Relaxed point defects in GeZrO4 (I41/a)

Each is one defect in a periodic cell, named by the atoms that it adds and removes. Nearby atoms may have rearranged, and its site needn't be the most stable one. Unless it was free, the lattice is the bulk crystal's, which may come from another functional.

Ge in place of one O atom (Ge17O63Zr16, charge +1, atomic moments summing to 0.7 μB), loosely relaxed in r2SCAN:
96
Lattice="-9.745 0 0 0 -9.745 0 -4.8725 -4.8725 10.5941" pbc="T T T"
Ge -4.848 -9.713 0.027
Zr -2.542 -2.521 0.028
O -1.558 -0.918 0.801
O -3.511 -8.857 0.868
O -6.14 -5.654 0.912
O -1.316 -5.699 0.868
O -8.475 -4.006 0.877
O -3.632 -4.038 0.933
O -6.198 -0.793 0.879
Ge -8.95 -8.932 0.98
O -0.863 -8.209 1.781
O -6.117 -8.141 1.791
O -3.498 -6.497 1.81
O -8.395 -6.43 1.821
O -6.198 -3.253 1.779
O -1.32 -3.281 1.791
O -8.401 -1.591 1.774
O -3.634 -1.582 1.783
Zr -2.402 -9.774 2.628
Ge -9.714 -2.453 2.618
Ge -4.827 -7.305 2.691
Zr -2.434 -4.869 2.66
Zr -7.284 -4.84 2.652
Ge -4.867 -2.485 2.66
Zr -7.157 -9.766 2.789
Ge -9.573 -7.19 2.94
O -10.532 -10.854 3.47
O -3.972 -8.638 3.524
O -5.721 -6.009 3.538
O -4.019 -3.763 3.549
O -8.9 -3.746 3.538
O -5.657 -10.957 3.613
O -10.627 -5.947 3.575
O -8.759 -8.608 3.661
O -3.201 -10.862 4.407
O -11.25 -8.552 4.361
O -8.25 -6.126 4.384
O -3.298 -6.04 4.416
O -6.472 -3.772 4.425
O -11.34 -3.734 4.436
O -8.122 -10.908 4.457
O -6.358 -8.6 4.456
Ge -12.182 -12.187 5.317
Zr -9.713 -9.769 5.306
Zr -4.81 -9.782 5.306
Ge -12.149 -7.313 5.277
Ge -7.298 -7.344 5.315
Zr -4.864 -4.887 5.301
Zr -9.77 -4.836 5.32
Ge -7.271 -2.459 5.327
O -10.856 -11.349 6.164
O -5.99 -11.327 6.199
O -8.56 -8.202 6.23
O -3.681 -8.182 6.17
O -10.865 -6.458 6.172
O -6.029 -6.451 6.181
O -8.563 -3.323 6.207
O -3.74 -3.284 6.181
O -3.7 -10.617 7.035
O -10.859 -8.893 7.04
O -5.997 -8.899 7.049
O -8.599 -5.745 7.05
O -3.74 -5.723 7.049
O -6.013 -3.995 7.01
O -8.614 -10.611 7.072
O -10.889 -4.024 7.071
Zr -9.761 -12.177 7.941
Ge -12.16 -9.745 7.898
Ge -7.326 -9.709 7.909
Zr -4.817 -7.376 7.883
Zr -9.766 -7.284 7.945
Ge -12.202 -4.863 7.947
Ge -7.357 -4.779 7.856
Zr -4.886 -12.162 7.956
O -13.058 -13.337 8.846
O -8.244 -13.313 8.8
O -11.31 -11.011 8.812
O -6.471 -10.971 8.819
O -13.03 -8.513 8.812
O -8.187 -8.439 8.825
O -11.359 -6.17 8.816
O -6.399 -6.009 8.822
O -5.903 -13.238 9.55
O -13.812 -6.377 9.608
O -10.596 -13.304 9.729
O -13.771 -11.038 9.718
O -8.916 -11.031 9.723
O -10.602 -8.412 9.708
O -5.769 -8.428 9.7
O -8.914 -6.164 9.723
Ge -5.313 -5.154 10.121
Zr -7.321 -12.101 10.549
Zr -12.071 -12.052 10.578
Ge -9.758 -9.713 10.559
Ge -4.891 -9.724 10.561
Zr -12.199 -7.293 10.586

Ge in place of one O atom (Ge17O63Zr16, charge +5, atomic moments summing to 0.7 μB), loosely relaxed in r2SCAN:
96
Lattice="-9.745 0 0 0 -9.745 0 -4.8725 -4.8725 10.5941" pbc="T T T"
O -1.255 -0.72 0.684
O -3.634 -8.847 0.908
O -6.108 -5.725 0.876
O -1.32 -5.707 0.864
O -8.427 -4.025 0.881
O -3.631 -3.961 0.925
O -6.186 -0.817 0.883
O -8.425 -6.518 1.681
O -1.304 -3.275 1.728
Ge -9.7 -9.749 1.818
O -6.267 -8.172 1.763
O -3.551 -6.475 1.778
O -6.193 -3.245 1.788
O -3.521 -1.56 1.774
O -1.089 -8.208 1.898
O -8.564 -1.537 1.873
Ge -4.945 -7.266 2.567
Zr -7.268 -4.866 2.622
Zr -2.45 -4.89 2.627
Ge -4.772 -2.529 2.584
Zr -2.677 -9.631 2.7
Zr -6.999 -9.899 2.77
Ge -9.574 -7.147 2.878
Ge -9.879 -2.609 2.87
O -10.554 -10.684 3.269
O -8.827 -8.789 3.277
O -5.736 -6.006 3.522
O -10.61 -5.891 3.546
O -5.563 -10.997 3.596
O -4.12 -8.527 3.56
O -8.826 -3.83 3.567
O -3.955 -3.737 3.569
O -8.303 -6.287 4.272
O -11.145 -3.459 4.3
O -8.167 -10.978 4.43
O -3.184 -10.785 4.44
O -6.472 -8.696 4.443
O -11.253 -8.522 4.408
O -3.227 -5.952 4.44
O -6.463 -3.806 4.442
Ge -12.171 -12.131 5.338
Zr -9.717 -9.746 5.343
Ge -7.272 -7.354 5.314
Ge -12.152 -7.274 5.31
Zr -9.749 -4.876 5.341
Zr -4.835 -4.869 5.307
Ge -7.264 -2.481 5.328
Zr -4.832 -9.75 5.352
O -6.017 -6.44 6.149
O -10.815 -11.311 6.157
O -5.989 -11.316 6.184
O -8.597 -8.198 6.153
O -3.691 -8.162 6.175
O -10.868 -6.428 6.208
O -3.666 -3.288 6.209
O -8.516 -3.366 6.258
O -3.679 -10.594 7.039
O -6.012 -8.877 7.036
O -8.563 -5.775 6.996
O -10.919 -3.987 7.045
O -8.598 -10.595 7.07
O -10.841 -8.893 7.069
O -3.735 -5.74 7.078
O -5.952 -3.963 7.068
Ge -7.367 -4.748 7.79
Zr -9.727 -12.166 7.944
Zr -4.892 -12.077 7.932
Ge -12.144 -9.73 7.929
Ge -7.317 -9.708 7.929
Zr -4.806 -7.387 7.888
Ge -12.168 -4.895 7.943
Zr -9.744 -7.3 7.95
O -11.353 -11.072 8.812
O -6.467 -10.983 8.815
O -12.999 -8.465 8.815
O -8.126 -8.393 8.827
O -6.322 -5.922 8.777
O -8.191 -13.329 8.852
O -11.282 -6.144 8.851
O -13.211 -13.565 8.995
O -10.638 -13.3 9.697
O -5.727 -13.087 9.729
O -13.746 -11.002 9.683
O -8.896 -11.012 9.696
O -10.592 -8.441 9.698
O -5.72 -8.419 9.69
O -13.743 -6.324 9.703
O -8.847 -6.158 9.716
Ge -5.087 -4.959 9.801
Zr -12.134 -12.064 10.539
Ge -9.75 -4.859 10.536
Zr -7.344 -12.109 10.578
Ge -9.721 -9.71 10.566
Ge -4.878 -9.723 10.588
Zr -12.163 -7.34 10.58
Zr -7.304 -7.33 10.59

Ge in place of one O atom (Ge17O63Zr16, charge -1, atomic moments summing to 0.7 μB), loosely relaxed in r2SCAN:
96
Lattice="-9.745 0 0 0 -9.745 0 -4.8725 -4.8725 10.5941" pbc="T T T"
Zr -2.499 -7.305 0.02
Zr -2.519 -2.512 0.032
Zr -7.318 -2.414 0.003
O -1.55 -0.904 0.808
O -3.672 -8.887 0.86
O -1.282 -5.732 0.871
O -6.128 -5.622 0.911
O -8.474 -3.968 0.865
O -3.563 -4.049 0.907
O -6.179 -0.836 0.888
Ge -8.782 -8.892 0.987
O -6.125 -8.116 1.814
O -3.622 -6.388 1.765
O -8.338 -6.343 1.817
O -6.183 -3.257 1.781
O -1.289 -3.283 1.79
O -8.387 -1.562 1.774
O -3.632 -1.639 1.776
O -1.657 -8.074 1.88
Ge -9.714 -7.42 2.545
Zr -2.474 -9.777 2.618
Ge -9.71 -2.411 2.619
Ge -4.822 -7.297 2.693
Zr -2.363 -4.928 2.659
Zr -7.296 -4.842 2.664
Ge -4.856 -2.522 2.694
Zr -7.132 -9.737 2.81
O -10.501 -10.788 3.446
O -10.52 -6.063 3.498
O -3.99 -3.826 3.527
O -8.87 -3.682 3.542
O -5.629 -10.941 3.594
O -3.991 -8.621 3.561
O -5.72 -6.024 3.568
O -8.665 -8.368 3.837
O -3.222 -10.923 4.419
O -11.276 -8.656 4.43
O -3.254 -6.058 4.41
O -11.31 -3.755 4.407
O -6.387 -3.69 4.407
O -8.105 -10.871 4.462
O -6.334 -8.64 4.496
O -8.082 -5.867 4.512
Ge -7.371 -7.353 5.204
Zr -4.795 -9.796 5.32
Zr -9.691 -9.722 5.31
Ge -12.123 -7.344 5.264
Zr -9.733 -4.887 5.273
Zr -4.883 -4.931 5.298
Ge -12.163 -2.484 5.324
Ge -7.278 -2.455 5.317
O -10.84 -11.346 6.135
O -5.997 -11.334 6.205
O -3.65 -8.199 6.191
O -10.845 -6.48 6.161
O -6.04 -6.522 6.167
O -8.579 -3.308 6.184
O -3.75 -3.314 6.156
O -8.519 -8.18 6.309
O -3.69 -10.642 7.036
O -3.738 -5.738 7.045
O -10.915 -4.008 7.028
O -6.029 -4.019 7.007
O -8.604 -10.605 7.075
O -5.938 -8.955 7.097
O -10.832 -8.9 7.063
O -8.639 -5.712 7.099
Zr -9.758 -12.177 7.918
Ge -12.166 -9.735 7.884
Ge -7.309 -9.724 7.927
Zr -4.839 -7.366 7.884
Ge -12.207 -4.847 7.931
Ge -7.347 -4.805 7.895
Zr -4.906 -12.169 7.957
Zr -9.741 -7.292 7.953
O -13.083 -13.311 8.787
O -8.251 -13.324 8.807
O -11.311 -11.014 8.773
O -6.488 -11.009 8.838
O -13.014 -8.493 8.803
O -8.17 -8.457 8.845
O -11.344 -6.135 8.818
O -6.386 -6.022 8.845
O -5.908 -13.268 9.567
O -13.815 -6.368 9.62
O -10.639 -13.317 9.674
O -13.763 -11.024 9.705
O -8.938 -11.05 9.717
O -10.58 -8.404 9.724
O -5.759 -8.438 9.708
O -8.908 -6.187 9.706
Ge -5.251 -5.11 10.209
Zr -12.042 -12.013 10.575
Ge -9.722 -9.709 10.577
Ge -4.877 -9.727 10.574
Ge -9.791 -4.878 10.551

Ge in place of one O atom (Ge17O63Zr16, charge -3, atomic moments summing to 0.8 μB), loosely relaxed in r2SCAN:
96
Lattice="-9.745 0 0 0 -9.745 0 -4.8725 -4.8725 10.5941" pbc="T T T"
Ge -0.093 -4.812 0.032
Zr -7.314 -2.433 0.049
Ge -7.742 -9.451 0.086
O -3.536 -8.914 0.873
O -1.354 -5.744 0.88
O -8.446 -4.109 0.887
O -3.586 -4.003 0.893
O -1.419 -0.886 0.86
O -6.035 -5.745 0.971
O -5.775 -1.21 1.224
O -1.225 -8.199 1.698
O -8.435 -6.565 1.742
O -1.21 -3.367 1.736
O -6.127 -8.237 1.812
O -3.531 -6.482 1.811
O -6.237 -3.428 1.846
O -8.38 -1.692 1.896
O -3.375 -1.69 1.888
Ge -4.899 -2.415 2.502
Zr -2.415 -9.749 2.613
Ge -4.87 -7.319 2.636
Zr -2.46 -4.865 2.645
Zr -7.16 -9.876 2.732
Ge -9.742 -7.354 2.671
Zr -7.33 -4.936 2.676
Ge -9.729 -2.498 2.693
O -8.853 -8.714 3.417
O -10.577 -10.919 3.523
O -3.982 -8.588 3.545
O -10.605 -6.026 3.499
O -4.063 -3.747 3.463
O -5.725 -6.055 3.568
O -8.924 -3.828 3.566
O -5.643 -10.981 3.67
O -11.248 -8.568 4.341
O -3.202 -10.777 4.438
O -6.432 -8.626 4.44
O -8.191 -6.078 4.409
O -6.506 -3.807 4.448
O -11.343 -3.729 4.432
O -8.141 -10.947 4.456
O -3.263 -5.977 4.459
Ge -12.127 -7.31 5.248
Ge -2.464 -12.161 5.27
Zr -9.705 -9.773 5.268
Zr -4.845 -9.741 5.292
Ge -7.273 -7.315 5.307
Zr -9.762 -4.881 5.337
Zr -4.867 -4.857 5.299
Ge -7.287 -2.492 5.356
O -3.852 -3.206 6.03
O -8.597 -8.182 6.111
O -10.83 -6.471 6.114
O -10.914 -11.342 6.181
O -6.05 -11.273 6.187
O -3.673 -8.117 6.17
O -5.992 -6.447 6.178
O -8.656 -3.286 6.18
O -3.762 -10.533 6.997
O -10.865 -8.857 6.959
O -6.026 -8.871 7.045
O -8.562 -5.739 7.04
O -6.099 -3.958 6.98
O -8.626 -10.573 7.051
O -3.802 -5.588 7.231
O -10.878 -4.106 7.19
Ge -12.191 -9.663 7.815
Zr -9.806 -12.158 7.945
Zr -4.929 -12.118 7.899
Ge -7.321 -9.726 7.945
Zr -9.751 -7.279 7.936
Zr -4.838 -7.322 7.943
Ge -7.324 -4.822 7.942
Ge -12.235 -4.787 8.262
O -12.9 -12.779 8.473
O -11.384 -6.4 8.713
O -8.23 -13.31 8.797
O -6.519 -11.056 8.789
O -11.241 -10.778 8.802
O -13.05 -8.501 8.805
O -8.195 -8.418 8.771
O -6.419 -6.077 8.828
O -5.836 -13.318 9.567
O -5.905 -8.56 9.645
O -13.895 -10.947 9.679
O -8.804 -10.946 9.703
O -8.857 -6.175 9.703
O -10.478 -12.89 9.754
O -10.561 -8.402 9.755
O -14.05 -6.661 9.82
Zr -12.173 -11.84 10.45
Ge -5.076 -5.032 10.389
Ge -9.815 -14.562 10.582
Zr -7.322 -12.196 10.562
Ge -9.733 -9.721 10.569
Zr -7.364 -7.311 10.574

Ge in place of one Zr atom (Ge17O64Zr15, charge -2), loosely relaxed in r2SCAN:
96
Lattice="-9.745 0 0 0 -9.745 0 -4.8725 -4.8725 10.5941" pbc="T T T"
Ge -9.745 -9.745 0.012
Zr -7.309 -7.291 0.014
Zr -2.436 -2.454 0.013
O -8.404 -8.912 0.828
O -1.338 -0.837 0.83
O -3.574 -8.887 0.87
O -6.145 -5.719 0.912
O -1.326 -5.703 0.855
O -8.42 -4.044 0.855
O -3.599 -4.027 0.911
O -6.169 -0.862 0.871
O -1.23 -8.175 1.679
O -8.513 -1.573 1.682
O -6.175 -8.157 1.767
O -3.527 -6.485 1.801
O -8.464 -6.448 1.765
O -6.22 -3.262 1.801
O -1.283 -3.3 1.764
O -3.569 -1.589 1.767
Ge -4.868 -7.315 2.634
Ge -4.878 -2.43 2.632
Zr -7.331 -9.768 2.651
Zr -2.413 -9.721 2.652
Ge -9.765 -7.314 2.677
Zr -7.31 -4.893 2.654
Zr -2.438 -4.855 2.653
Ge -9.728 -2.432 2.673
O -10.69 -10.937 3.468
O -5.679 -10.859 3.513
O -8.803 -8.558 3.467
O -4.066 -8.632 3.514
O -10.582 -5.954 3.487
O -5.714 -6.021 3.523
O -8.907 -3.787 3.488
O -4.033 -3.724 3.522
O -8.147 -11.026 4.223
O -11.341 -8.458 4.217
O -8.158 -6.031 4.44
O -3.275 -5.975 4.435
O -6.472 -3.77 4.436
O -11.333 -3.716 4.441
O -3.27 -10.841 4.453
O -6.474 -8.648 4.452
Ge -12.18 -12.158 5.32
Ge -9.739 -9.744 5.294
Zr -4.873 -9.745 5.29
Ge -12.157 -7.309 5.268
Ge -7.309 -7.333 5.319
Zr -9.745 -4.873 5.299
Zr -4.873 -4.873 5.295
Ge -7.333 -2.436 5.27
O -6.029 -11.334 6.149
O -3.713 -8.159 6.148
O -10.841 -6.475 6.135
O -8.649 -3.27 6.136
O -5.973 -6.473 6.153
O -3.771 -3.274 6.152
O -11.033 -11.342 6.373
O -8.461 -8.15 6.367
O -8.555 -10.689 7.122
O -3.791 -10.583 7.102
O -5.956 -8.908 7.101
O -10.933 -8.802 7.122
O -8.63 -5.68 7.075
O -3.724 -5.714 7.067
O -10.858 -4.068 7.076
O -6.022 -4.033 7.066
Zr -9.769 -12.159 7.938
Zr -4.892 -12.182 7.935
Ge -12.175 -9.766 7.911
Ge -7.314 -9.726 7.914
Zr -9.722 -7.332 7.937
Zr -4.852 -7.311 7.935
Ge -12.174 -4.868 7.957
Ge -7.315 -4.878 7.957
O -13.005 -13.271 8.787
O -8.157 -13.315 8.822
O -6.446 -11.026 8.824
O -13.043 -8.466 8.824
O -11.333 -6.177 8.823
O -6.483 -6.22 8.788
O -11.316 -10.975 8.911
O -8.174 -8.513 8.908
O -10.605 -13.321 9.719
O -5.719 -13.346 9.676
O -13.789 -11.073 9.735
O -5.701 -8.421 9.734
O -8.885 -6.17 9.718
O -13.772 -6.147 9.679
O -8.91 -11.085 9.76
O -10.58 -8.406 9.761
Zr -7.291 -12.181 10.576
Ge -9.745 -9.745 10.576
Ge -4.873 -9.747 10.591
Zr -12.199 -7.311 10.576
Ge -9.745 -4.873 10.592
